Relaxed point defects in SrBa3C6 (P-1)

Each is one defect in a periodic cell, named by the atoms that it adds and removes. Nearby atoms may have rearranged, and its site needn't be the most stable one. Unless it was free, the lattice is the bulk crystal's, which may come from another functional.

N in place of one C atom (Ba18C35NSr6, charge +1), loosely relaxed in r2SCAN+rVV10:
60
Lattice="-2.1021 9.5056 -5.3439 4.012 1.0595 -10.6529 -10.2138 0.5781 -5.3906" pbc="T T T"
Ba -2.104 9.824 -17.551
Ba -6.205 5.305 -17.464
Sr -6.356 9.84 -17.508
C -8.29 7.593 -17.114
C -4.329 7.901 -16.926
C -8.189 8.417 -16.07
C -4.277 8.567 -15.804
C -4.148 4.643 -14.99
C -8.078 9.239 -15.026
C -0.049 9.203 -14.984
Sr -6.159 2.466 -14.653
Ba -6.25 6.885 -14.608
Ba -2.161 6.966 -14.629
N -4.218 9.122 -14.649
Ba -8.238 9.271 -12.18
Ba -8.2 4.685 -12.105
Ba -4.123 4.736 -12.11
Ba -0.067 4.658 -12.067
Sr -4.216 9.227 -12.09
Ba -0.085 9.23 -12.14
C -6.133 2.545 -11.95
C 2.01 2.529 -11.884
C -6.219 7.058 -11.771
C -10.369 7.232 -11.783
C -2.232 7.214 -11.758
C -2.233 2.372 -11.685
C -6.098 3.206 -10.792
C -2.151 3.227 -10.665
C 2.043 3.196 -10.729
C -6.156 7.876 -10.722
C -10.35 7.954 -10.661
C -2.202 7.925 -10.625
C -6.061 3.916 -9.659
C -6.101 8.689 -9.668
C 2.069 3.906 -9.597
C -2.064 4.079 -9.643
C -10.323 8.624 -9.505
C -2.169 8.594 -9.471
Ba -8.216 1.902 -9.272
Sr -4.098 1.903 -9.285
Ba -4.16 6.363 -9.29
Ba -8.259 6.515 -9.317
Ba -0.094 6.453 -9.283
Ba -0.06 1.87 -9.22
Ba -6.11 4.107 -6.787
Ba -2.065 4.213 -6.781
Sr -2.154 8.678 -6.777
C -4.063 1.999 -6.592
C -8.295 1.935 -6.429
C -0.15 1.903 -6.381
C -4.183 6.509 -6.435
C -4.034 2.667 -5.434
C -8.23 2.755 -5.381
C -4.113 7.331 -5.386
C -0.08 2.716 -5.328
C -4.021 3.389 -4.31
C -0.004 3.533 -4.275
Ba -6.161 1.365 -3.92
Sr -2.004 1.38 -3.938
Ba -2.116 5.834 -3.943

N in place of one C atom (Ba18C35NSr6, charge -1), relaxed in r2SCAN+rVV10:
60
Lattice="-2.1021 9.5056 -5.3439 4.012 1.0595 -10.6529 -10.2138 0.5781 -5.3906" pbc="T T T"
Sr -6.506 10.034 -17.581
C -3.846 7.19 -17.362
Ba -2.245 9.781 -17.415
Ba -6.281 5.332 -17.301
C -4.743 8.067 -17.286
C -8.324 7.724 -17.107
C -4.209 3.841 -16.01
C -0.093 8.417 -15.999
C -8.206 8.503 -16.039
C -8.086 9.288 -14.964
C -4.21 4.635 -14.942
C -0.084 9.211 -14.929
Sr -6.224 2.505 -14.712
Ba -2.377 7.273 -14.626
Ba -5.896 7.394 -14.632
N -4.076 9.271 -14.222
Ba -8.14 4.687 -12.274
Ba -0.116 4.689 -12.052
Ba -4.168 4.797 -12.102
Ba -8.245 9.296 -12.127
Ba -0.174 9.267 -12.097
C -6.234 2.581 -12.043
C 2.009 2.459 -11.871
C -10.379 7.231 -11.771
Sr -4.149 9.287 -11.843
C -2.27 2.469 -11.663
C -6.199 7.093 -11.699
C -2.153 7.087 -11.664
C -6.08 3.16 -10.845
C 1.932 3.152 -10.735
C -10.41 8.007 -10.684
C -2.183 3.288 -10.608
C -2.157 7.842 -10.568
C -6.173 7.896 -10.636
C -5.949 3.825 -9.698
C 1.903 3.911 -9.642
C -2.093 4.086 -9.55
C -10.407 8.74 -9.575
Ba -8.328 6.446 -9.517
C -2.157 8.58 -9.45
C -6.174 8.667 -9.548
Ba -8.188 1.972 -9.257
Sr -3.873 1.752 -9.161
Ba -4.195 6.355 -9.238
Ba -0.026 6.431 -9.247
Ba -0.185 1.815 -9.114
Ba -5.987 4.02 -6.754
Sr -2.181 8.684 -6.787
Ba -2.03 4.248 -6.706
C -3.957 1.923 -6.454
C -8.229 1.99 -6.43
C -4.128 6.561 -6.412
C -0.027 2.028 -6.275
C -3.947 2.632 -5.329
C -0.044 2.823 -5.207
C -3.951 3.386 -4.228
C -0.07 3.584 -4.115
Ba -6.144 1.4 -3.886
Sr -1.962 1.407 -3.852
Ba -2.154 5.862 -3.868

N in place of one C atom (Ba18C35NSr6, atomic moments summing to 0.4 μB), relaxed in r2SCAN+rVV10:
60
Lattice="-2.1021 9.5056 -5.3439 4.012 1.0595 -10.6529 -10.2138 0.5781 -5.3906" pbc="T T T"
Ba -6.205 5.352 -17.505
Sr -6.274 9.784 -17.456
Ba -2.163 9.769 -17.476
C -8.265 7.619 -17.117
C -4.304 7.744 -17.043
C -8.203 8.431 -16.063
N -4.235 3.787 -15.982
C -4.266 8.484 -15.931
C -4.176 4.588 -14.988
C -8.149 9.23 -14.997
C -0.008 9.192 -14.959
C -4.222 9.162 -14.783
Sr -6.175 2.397 -14.613
Ba -6.24 6.913 -14.619
Ba -2.143 7.024 -14.614
Ba -8.218 9.223 -12.178
Ba -8.202 4.692 -12.144
Ba -0.027 4.656 -12.054
Ba -4.123 4.776 -12.093
Sr -4.221 9.239 -12.101
Ba -0.086 9.216 -12.105
C -6.159 2.541 -11.951
C 2.042 2.493 -11.894
C -2.206 2.458 -11.754
C -6.224 7.069 -11.762
C -10.4 7.246 -11.772
C -2.251 7.22 -11.726
C -6.077 3.211 -10.798
C 2.085 3.168 -10.743
C -2.142 3.258 -10.689
C -6.159 7.881 -10.705
C -10.349 7.976 -10.653
C -2.21 7.942 -10.602
C -6.011 3.942 -9.681
C -6.097 8.695 -9.653
C 2.12 3.888 -9.617
C -2.076 4.074 -9.638
C -10.303 8.664 -9.509
C -2.154 8.613 -9.449
Sr -4.069 1.896 -9.273
Ba -8.214 1.992 -9.262
Ba -8.258 6.431 -9.294
Ba -4.172 6.394 -9.27
Ba -0.106 6.467 -9.27
Ba -0.052 1.884 -9.216
Ba -6.152 4.175 -6.788
Ba -2.084 4.225 -6.765
Sr -2.187 8.668 -6.773
C -4.109 2.011 -6.581
C -0.144 1.904 -6.406
C -4.165 6.528 -6.429
C -8.303 1.943 -6.329
C -4.067 2.685 -5.429
C -4.089 7.332 -5.369
C -0.112 2.711 -5.346
C -4.035 3.397 -4.298
C -0.071 3.525 -4.292
Ba -6.13 1.33 -3.915
Sr -2.02 1.364 -3.94
Ba -2.094 5.839 -3.928
